Relaxed point defects in Ga3SSe2 (Cmcm)

Each is one defect in a periodic cell, named by the atoms that it adds and removes. Nearby atoms may have rearranged, and its site needn't be the most stable one. Unless it was free, the lattice is the bulk crystal's, which may come from another functional.

S in place of one Ga atom (Ga35S13Se24, charge -2, atomic moments summing to 0.6 μB), loosely relaxed in r2SCAN+rVV10:
72
Lattice="-11.0824 0 0 -5.5412 -9.6 0 0 0 15.9782" pbc="T T T"
S -5.578 -4.92 1.179
Se -7.368 -8.541 1.471
Se -14.809 -8.522 1.579
Se -9.249 -5.345 1.606
S -11.072 -8.544 1.662
Se -12.964 -5.369 1.683
Se -3.641 -2.173 1.652
S -11.064 -2.13 1.701
Se -7.439 -2.072 1.67
Ga -9.161 -7.581 2.645
Ga -7.208 -4.369 2.605
Ga -12.908 -7.586 2.739
Ga -3.965 -4.509 2.72
Ga -11.091 -4.207 2.739
Ga -5.489 -1.02 2.703
Ga -1.797 -0.977 2.664
Ga -9.313 -1.008 2.772
S -4.976 -6.955 3.503
Ga -9.202 -7.515 5.089
Ga -7.23 -4.361 5.081
Ga -3.798 -4.277 5.144
Ga -1.725 -1.057 5.108
Ga -5.484 -0.99 5.14
Ga -12.855 -7.555 5.177
Ga -11.062 -4.209 5.156
Ga -9.263 -1.079 5.206
Ga -5.336 -7.371 5.614
S -10.993 -8.524 6.241
Se -12.936 -5.344 6.276
Se -9.184 -5.345 6.26
Se -7.335 -2.174 6.27
S -11.059 -2.148 6.261
Se -3.626 -2.093 6.31
Se -7.337 -8.531 6.381
S -5.528 -5.215 6.477
Se -14.595 -8.64 6.585
Se -12.954 -7.484 9.621
Se -9.275 -7.492 9.607
Se -7.429 -4.287 9.615
Se -3.727 -4.284 9.618
Se -9.272 -1.097 9.625
Se -1.886 -1.088 9.616
S -5.586 -7.484 9.738
S -11.125 -4.284 9.694
S -5.583 -1.09 9.709
Ga -11.114 -8.616 10.787
Ga -14.856 -8.528 10.782
Ga -7.394 -8.533 10.796
Ga -5.579 -5.395 10.795
Ga -12.915 -5.325 10.778
Ga -9.332 -5.327 10.771
Ga -11.125 -2.216 10.783
Ga -7.379 -2.134 10.788
Ga -3.784 -2.124 10.786
Ga -11.121 -8.613 13.222
Ga -14.866 -8.523 13.218
Ga -7.391 -8.529 13.235
Ga -5.582 -5.4 13.234
Ga -12.921 -5.321 13.207
Ga -9.337 -5.326 13.203
Ga -11.132 -2.208 13.217
Ga -7.39 -2.126 13.222
Ga -3.78 -2.126 13.226
S -5.583 -7.486 14.277
S -11.127 -4.287 14.281
S -5.586 -1.091 14.287
Se -12.968 -7.483 14.376
Se -9.284 -7.478 14.382
Se -7.45 -4.285 14.37
Se -3.717 -4.289 14.377
Se -9.282 -1.084 14.382
Se -1.885 -1.091 14.391

S in place of one Se atom (Ga36S13Se23, charge -2), loosely relaxed in r2SCAN+rVV10:
72
Lattice="-11.0824 0 0 -5.5412 -9.6 0 0 0 15.9782" pbc="T T T"
S -13.208 -5.496 1.447
Se -14.835 -8.564 1.614
Se -9.397 -5.309 1.612
Se -3.722 -2.161 1.627
S -11.134 -2.077 1.608
S -11.129 -8.535 1.718
Se -7.462 -8.501 1.655
S -5.665 -5.319 1.729
Se -7.461 -2.154 1.697
Ga -12.972 -7.429 2.708
Ga -3.74 -4.398 2.708
Ga -9.356 -7.424 2.791
Ga -5.574 -7.396 2.767
Ga -11.486 -4.218 2.768
Ga -9.405 -1.151 2.832
Ga -1.796 -1.108 2.765
Ga -5.58 -1.021 2.779
Ga -7.535 -4.328 2.861
Ga -10.403 -3.828 4.988
Ga -12.844 -7.359 5.159
Ga -9.264 -7.417 5.234
Ga -5.497 -7.385 5.205
Ga -3.579 -4.345 5.152
Ga -1.719 -1.112 5.208
Ga -5.522 -1.005 5.198
Ga -7.341 -4.345 5.286
Ga -9.317 -1.08 5.256
S -11.08 -8.516 6.223
Se -7.365 -8.522 6.323
S -5.427 -5.318 6.269
Se -12.738 -5.244 6.285
Se -3.662 -2.148 6.3
Se -14.705 -8.456 6.358
Se -7.364 -2.114 6.37
S -11.085 -1.971 6.471
Se -9.094 -5.422 6.603
Se -12.923 -7.493 9.589
Se -9.238 -7.499 9.61
Se -7.381 -4.287 9.603
Se -3.69 -4.293 9.582
Se -9.23 -1.09 9.597
Se -1.851 -1.093 9.599
S -5.543 -7.495 9.702
S -11.087 -4.289 9.708
S -5.542 -1.092 9.696
Ga -11.086 -8.62 10.768
Ga -14.818 -8.53 10.762
Ga -7.344 -8.539 10.769
Ga -5.532 -5.412 10.761
Ga -12.89 -5.337 10.76
Ga -9.282 -5.329 10.763
Ga -11.08 -2.206 10.764
Ga -7.341 -2.13 10.766
Ga -3.745 -2.137 10.762
Ga -11.087 -8.615 13.198
Ga -14.824 -8.535 13.199
Ga -7.348 -8.535 13.2
Ga -5.547 -5.413 13.197
Ga -12.898 -5.335 13.198
Ga -9.284 -5.331 13.2
Ga -11.086 -2.21 13.198
Ga -7.347 -2.135 13.199
Ga -3.746 -2.134 13.198
S -5.545 -7.494 14.26
S -11.092 -4.293 14.256
S -5.547 -1.095 14.265
Se -12.928 -7.495 14.365
Se -9.24 -7.493 14.366
Se -7.391 -4.293 14.371
Se -3.705 -4.29 14.366
Se -9.237 -1.097 14.366
Se -1.849 -1.092 14.369

One interstitial Ga atom (Ga97S32Se64, charge +3), relaxed in r2SCAN+rVV10:
193
Lattice="-11.0824 12.8001 0 11.0824 12.8001 0 -11.0824 0 -15.9782" pbc="T T T"
Se -9.239 1.073 -14.354
Se -7.401 4.279 -14.35
Se -3.699 10.671 -14.36
Se -1.851 13.873 -14.358
Se -7.385 17.077 -14.35
Se -3.703 17.071 -14.354
Se -12.934 20.269 -14.352
S -11.08 4.264 -14.257
Se -9.256 7.476 -14.33
S -5.553 7.472 -14.253
Se -18.478 10.667 -14.35
Se -7.39 10.666 -14.348
Se -12.933 13.861 -14.33
Se -9.241 13.878 -14.342
S -5.546 13.873 -14.261
Se -14.785 17.068 -14.343
Se -9.232 20.274 -14.346
S -11.087 23.472 -14.262
Se -12.925 7.461 -14.202
Se -14.77 10.668 -14.241
S -16.632 13.879 -14.244
S -11.085 17.067 -14.249
S -5.532 20.274 -14.244
S -11.11 10.648 -14.139
Ga -7.358 2.123 -13.182
Ga -9.29 5.303 -13.168
Ga -5.552 5.395 -13.186
Ga -7.341 8.506 -13.174
Ga -3.747 8.512 -13.195
Ga -9.227 11.744 -13.16
Ga -1.804 11.71 -13.197
Ga -16.696 11.831 -13.158
Ga -5.534 11.799 -13.195
Ga -14.832 14.916 -13.17
Ga -7.332 14.918 -13.185
Ga -3.745 14.904 -13.189
Ga -11.086 15.001 -13.172
Ga -0.004 14.982 -13.188
Ga -12.885 18.109 -13.186
Ga -9.284 18.109 -13.185
Ga -5.545 18.19 -13.172
Ga -7.343 21.307 -13.175
Ga -11.088 21.397 -13.197
Ga -9.297 24.513 -13.19
Ga -12.883 5.201 -13.138
Ga -14.876 8.488 -13.09
Ga -11.031 8.556 -13.056
Ga -12.894 11.765 -13.077
Ga -5.552 5.402 -10.751
Ga -3.746 8.52 -10.758
Ga -1.803 11.717 -10.76
Ga 1.791 11.719 -10.753
Ga -5.542 11.803 -10.756
Ga -3.744 14.912 -10.752
Ga -0.009 15 -10.751
Ga -11.089 21.404 -10.759
Ga -7.35 2.12 -10.747
Ga -9.288 5.31 -10.729
Ga -7.343 8.506 -10.738
Ga -12.884 11.727 -10.654
Ga -9.287 11.713 -10.714
Ga -16.631 11.798 -10.716
Ga -14.83 14.922 -10.733
Ga -7.336 14.919 -10.75
Ga -11.089 15.005 -10.737
Ga -12.885 18.113 -10.749
Ga -9.283 18.118 -10.75
Ga -1.803 18.086 -10.7
Ga -5.548 18.196 -10.737
Ga -7.344 21.307 -10.739
Ga -3.764 21.298 -10.666
Ga -11.069 8.582 -10.64
S -5.537 7.478 -9.685
S -0.007 10.677 -9.692
S -16.631 13.879 -9.677
S -5.543 13.873 -9.687
S -11.082 17.084 -9.682
S 0.006 17.063 -9.654
Se -7.387 4.273 -9.581
Se -3.706 4.288 -9.587
Se -1.851 7.478 -9.602
S -11.076 10.679 -9.63
Se -7.384 10.672 -9.589
Se -3.698 10.678 -9.599
Se -9.237 13.881 -9.588
Se -1.851 13.87 -9.594
Se 1.836 13.877 -9.594
Se -7.395 17.073 -9.585
Se -3.714 17.062 -9.568
Se -9.25 20.279 -9.593
S -5.567 20.26 -9.639
Se -7.4 23.47 -9.587
Se -12.938 7.453 -9.543
Se -9.213 7.457 -9.536
Se -14.792 10.675 -9.543
Se -12.934 13.901 -9.549
Se -3.703 2.111 -6.392
Se -1.848 5.297 -6.429
Se -7.402 8.528 -6.39
Se -3.709 8.521 -6.437
S 0.009 8.516 -6.352
Se -12.931 11.72 -6.376
Se -9.248 11.721 -6.386
Se -1.853 11.742 -6.438
Se 1.869 11.741 -6.438
Se -7.392 14.923 -6.393
Se -3.709 14.936 -6.409
Se 3.699 14.925 -6.393
Se -9.234 18.118 -6.394
Se -1.849 18.128 -6.38
Se 1.839 18.123 -6.383
Se -7.38 21.326 -6.393
Se -3.695 21.322 -6.378
S -5.547 5.32 -6.3
S -11.088 8.525 -6.285
S -5.566 11.739 -6.34
S 5.547 11.721 -6.291
S -11.082 14.915 -6.297
S 0.009 14.937 -6.322
S -5.541 18.127 -6.291
Ga -5.549 7.402 -5.264
Ga -1.799 7.471 -5.327
Ga 1.8 7.486 -5.265
Ga 0.014 10.61 -5.339
Ga -3.763 10.699 -5.316
Ga -1.799 13.909 -5.278
Ga -3.745 4.277 -5.245
Ga -9.294 7.481 -5.223
Ga -11.085 10.598 -5.217
Ga -7.344 10.692 -5.239
Ga 3.739 10.689 -5.239
Ga -5.542 13.803 -5.242
Ga 5.536 13.796 -5.226
Ga -12.885 13.884 -5.229
Ga -9.284 13.882 -5.228
Ga 1.796 13.889 -5.246
Ga -11.083 16.994 -5.242
Ga -0.005 16.999 -5.225
Ga -7.335 17.079 -5.23
Ga -3.746 17.087 -5.225
Ga 3.735 17.08 -5.23
Ga -5.539 20.197 -5.222
Ga -1.802 20.283 -5.217
Ga -3.745 23.48 -5.219
Ga -1.811 7.432 -2.904
Ga 0.045 10.642 -2.923
Ga -3.795 10.714 -2.891
Ga -1.802 1.089 -2.792
Ga 0 4.198 -2.807
Ga -3.75 4.285 -2.808
Ga -5.615 7.366 -2.82
Ga 1.855 7.452 -2.82
Ga -11.086 10.6 -2.778
Ga -7.346 10.692 -2.803
Ga 3.738 10.69 -2.804
Ga -5.543 13.809 -2.806
Ga 5.534 13.802 -2.791
Ga -9.284 13.892 -2.793
Ga 1.791 13.894 -2.808
Ga -1.801 13.996 -2.84
Ga -0.003 17.013 -2.788
Ga -7.332 17.079 -2.794
Ga -3.746 17.097 -2.788
Ga 3.723 17.073 -2.794
Ga -5.533 20.197 -2.783
Ga -1.806 20.286 -2.781
Ga 1.782 20.286 -2.785
Ga -3.748 23.488 -2.782
S -0.027 8.548 -1.84
Se -1.845 11.737 -1.774
S -0.003 2.132 -1.729
S -5.551 5.319 -1.734
Se -3.687 8.532 -1.744
S -5.535 11.724 -1.737
S 5.527 11.724 -1.724
S 0.001 14.933 -1.717
S -5.547 18.124 -1.715
S -0.008 21.325 -1.713
Se -1.849 5.337 -1.65
Se 1.843 5.32 -1.634
Se -7.396 8.53 -1.63
Se 3.694 8.528 -1.631
Se -9.233 11.728 -1.631
Se 1.823 11.72 -1.647
Se -7.383 14.922 -1.627
Se -3.702 14.93 -1.625
Se 3.683 14.916 -1.628
Se 7.382 14.933 -1.635
Se -1.849 18.124 -1.62
Se 1.843 18.126 -1.623
Se -3.698 21.329 -1.617
Se -1.85 24.529 -1.627
Ga -1.704 9.591 -0.001

One interstitial Ga atom (Ga97S32Se64, charge +2, atomic moments summing to 0.7 μB), relaxed in r2SCAN+rVV10:
193
Lattice="-11.0824 12.8001 0 11.0824 12.8001 0 -11.0824 0 -15.9782" pbc="T T T"
Se -9.236 1.089 -14.359
Se -7.386 4.292 -14.351
Se -12.927 7.494 -14.353
Se -9.231 7.492 -14.353
Se -1.838 13.89 -14.359
Se -3.69 17.093 -14.351
S -11.079 4.294 -14.27
S -5.547 7.5 -14.261
Se -18.459 10.693 -14.348
Se -14.758 10.706 -14.334
Se -7.397 10.703 -14.335
Se -3.698 10.691 -14.348
S -16.632 13.897 -14.254
S -5.523 13.895 -14.254
Se -14.781 17.101 -14.337
Se -7.376 17.103 -14.338
Se -12.928 20.286 -14.343
Se -9.23 20.287 -14.342
S -5.528 20.302 -14.261
S -11.079 23.487 -14.264
S -11.077 10.71 -14.161
Se -12.938 13.905 -14.209
Se -9.219 13.908 -14.21
S -11.079 17.086 -14.228
Ga -7.358 2.132 -13.184
Ga -12.872 5.324 -13.191
Ga -9.285 5.322 -13.188
Ga -5.553 5.431 -13.184
Ga -14.819 8.53 -13.174
Ga -11.078 8.55 -13.156
Ga -7.339 8.528 -13.175
Ga -3.745 8.528 -13.185
Ga -1.792 11.728 -13.195
Ga -16.625 11.821 -13.179
Ga -5.532 11.819 -13.178
Ga -3.715 14.933 -13.185
Ga 0.004 15.019 -13.198
Ga -12.884 18.138 -13.165
Ga -9.273 18.138 -13.165
Ga -5.521 18.233 -13.184
Ga -7.33 21.331 -13.187
Ga -11.079 21.417 -13.189
Ga -9.284 24.529 -13.193
Ga -12.916 11.703 -13.076
Ga -9.237 11.705 -13.079
Ga -14.917 14.983 -13.133
Ga -7.236 14.985 -13.136
Ga -11.078 15.073 -13.074
Ga -9.288 5.33 -10.753
Ga -5.547 5.419 -10.752
Ga -3.747 8.53 -10.751
Ga -0.002 8.616 -10.755
Ga -1.797 11.731 -10.76
Ga 1.797 11.732 -10.758
Ga -0.002 15.019 -10.763
Ga -1.793 18.129 -10.756
Ga -5.535 18.224 -10.751
Ga -7.336 21.33 -10.754
Ga -7.346 2.133 -10.749
Ga -14.825 8.532 -10.738
Ga -7.339 8.528 -10.739
Ga -11.08 8.604 -10.716
Ga -12.885 11.716 -10.654
Ga -9.272 11.715 -10.656
Ga -16.623 11.814 -10.745
Ga -5.542 11.814 -10.745
Ga -14.84 14.936 -10.698
Ga -7.319 14.941 -10.699
Ga -3.735 14.932 -10.749
Ga -11.08 15.037 -10.653
Ga -12.885 18.135 -10.729
Ga -9.282 18.137 -10.729
S -5.54 7.489 -9.677
S 0 10.694 -9.691
S -16.639 13.885 -9.667
S -5.524 13.886 -9.668
S 0 17.09 -9.685
S -5.541 20.293 -9.677
Se -7.39 4.295 -9.594
Se -3.704 4.305 -9.572
Se -12.932 7.484 -9.58
Se -9.231 7.485 -9.576
Se -1.849 7.501 -9.587
Se -14.798 10.683 -9.551
S -11.079 10.671 -9.624
Se -3.692 10.693 -9.598
Se -1.839 13.89 -9.598
Se 1.838 13.892 -9.599
S -11.082 17.12 -9.635
Se -7.378 17.108 -9.572
Se -3.692 17.096 -9.596
Se -9.235 20.303 -9.588
Se -7.389 23.492 -9.598
Se -7.363 10.679 -9.55
Se -12.939 13.899 -9.546
Se -9.219 13.899 -9.548
Se -3.693 2.108 -6.38
Se -1.847 5.297 -6.39
Se -7.39 8.504 -6.382
Se -3.705 8.492 -6.405
Se -12.921 11.708 -6.379
Se -9.243 11.71 -6.38
Se -1.864 11.701 -6.43
Se 1.857 11.701 -6.432
Se -7.39 14.906 -6.38
Se -3.719 14.921 -6.428
S -0.004 14.929 -6.354
Se 3.716 14.917 -6.427
Se -9.234 18.099 -6.391
Se -1.852 18.115 -6.402
Se 1.85 18.116 -6.398
Se -7.379 21.295 -6.406
Se -3.693 21.306 -6.384
S -5.541 5.307 -6.3
S -11.083 8.51 -6.293
S 0 8.48 -6.342
S -5.559 11.714 -6.31
S 5.557 11.715 -6.311
S -11.082 14.906 -6.286
S -5.542 18.111 -6.301
Ga -0.003 10.563 -5.325
Ga -3.763 10.659 -5.279
Ga 3.758 10.664 -5.28
Ga -1.81 13.885 -5.322
Ga 1.802 13.884 -5.323
Ga -0.003 16.995 -5.261
Ga -3.746 4.27 -5.224
Ga -5.548 7.376 -5.227
Ga -9.289 7.471 -5.222
Ga -1.801 7.463 -5.249
Ga 1.802 7.465 -5.249
Ga -11.081 10.581 -5.215
Ga -7.348 10.668 -5.228
Ga -5.54 13.787 -5.233
Ga 5.541 13.786 -5.233
Ga -12.879 13.868 -5.22
Ga -9.285 13.869 -5.217
Ga -11.08 16.984 -5.223
Ga -7.335 17.07 -5.227
Ga -3.743 17.072 -5.239
Ga 3.742 17.069 -5.24
Ga -5.535 20.181 -5.226
Ga -1.795 20.27 -5.225
Ga -3.736 23.467 -5.229
Ga -0.004 10.527 -2.904
Ga -1.845 13.895 -2.898
Ga 1.834 13.897 -2.901
Ga -1.798 1.071 -2.785
Ga -0.003 4.183 -2.789
Ga -3.753 4.269 -2.791
Ga -5.561 7.367 -2.794
Ga -1.809 7.462 -2.813
Ga 1.802 7.463 -2.813
Ga -11.087 10.581 -2.78
Ga -3.847 10.616 -2.841
Ga 3.835 10.617 -2.844
Ga -7.367 10.667 -2.793
Ga -5.551 13.781 -2.799
Ga 5.543 13.779 -2.799
Ga -9.29 13.872 -2.783
Ga -7.337 17.072 -2.793
Ga -3.744 17.073 -2.803
Ga -0.004 17.05 -2.822
Ga 3.736 17.07 -2.803
Ga -5.529 20.169 -2.794
Ga -1.797 20.278 -2.79
Ga 1.79 20.276 -2.787
Ga -3.724 23.468 -2.794
S -0.004 8.515 -1.75
Se -1.864 11.692 -1.768
Se 1.855 11.695 -1.769
S -0.005 14.89 -1.817
S -0.003 2.113 -1.714
S -5.554 5.298 -1.717
S -5.559 11.705 -1.723
S 5.549 11.703 -1.724
S -5.535 18.1 -1.717
S -0.004 21.307 -1.708
Se -1.852 5.313 -1.636
Se 1.845 5.314 -1.635
Se -7.392 8.507 -1.627
Se -3.707 8.497 -1.64
Se 3.699 8.499 -1.64
Se -9.245 11.71 -1.619
Se -7.384 14.909 -1.63
Se -3.685 14.897 -1.643
Se 3.676 14.895 -1.644
Se 7.377 14.907 -1.63
Se -1.852 18.108 -1.625
Se 1.845 18.106 -1.625
Se -3.697 21.308 -1.627
Se -1.846 24.511 -1.619
Ga 0.001 12.799 0.001
